Relaxed crystal structures

As4Te3 (R-3m), relaxed in r2SCAN+rVV10:
{"group": "R-3m", "cell": {"a": 3.972, "c": 79.973}, "sites": [["As", "6c", 0, 0, 0.0282], ["As", "6c", 0, 0, 0.2538], ["As", "6c", 0, 0, 0.3203], ["As", "6c", 0, 0, 0.4598], ["Te", "6c", 0, 0, 0.1031], ["Te", "6c", 0, 0, 0.1866], ["Te", "6c", 0, 0, 0.3926]]}

Bi4Te3 (R-3m), relaxed in r2SCAN+rVV10:
{"group": "R-3m", "cell": {"a": 4.438, "c": 86.344}, "sites": [["Bi", "6c", 0, 0, 0.0339], ["Bi", "6c", 0, 0, 0.2497], ["Bi", "6c", 0, 0, 0.3185], ["Bi", "6c", 0, 0, 0.4636], ["Te", "6c", 0, 0, 0.1067], ["Te", "6c", 0, 0, 0.1836], ["Te", "6c", 0, 0, 0.3972]]}

Sb4Te3 (R-3m), relaxed in LDA:
{"group": "R-3m", "cell": {"a": 4.269, "c": 80.636}, "sites": [["Sb", "6c", 0, 0, 0.0326], ["Sb", "6c", 0, 0, 0.2511], ["Sb", "6c", 0, 0, 0.3198], ["Sb", "6c", 0, 0, 0.4635], ["Te", "6c", 0, 0, 0.1061], ["Te", "6c", 0, 0, 0.1824], ["Te", "6c", 0, 0, 0.3946]]}

Sb4Te3 (R-3m), relaxed in optB86b-vdW:
{"group": "R-3m", "cell": {"a": 4.327, "c": 83.104}, "sites": [["Sb", "6c", 0, 0, 0.0325], ["Sb", "6c", 0, 0, 0.2508], ["Sb", "6c", 0, 0, 0.3194], ["Sb", "6c", 0, 0, 0.4632], ["Te", "6c", 0, 0, 0.1061], ["Te", "6c", 0, 0, 0.183], ["Te", "6c", 0, 0, 0.3952]]}
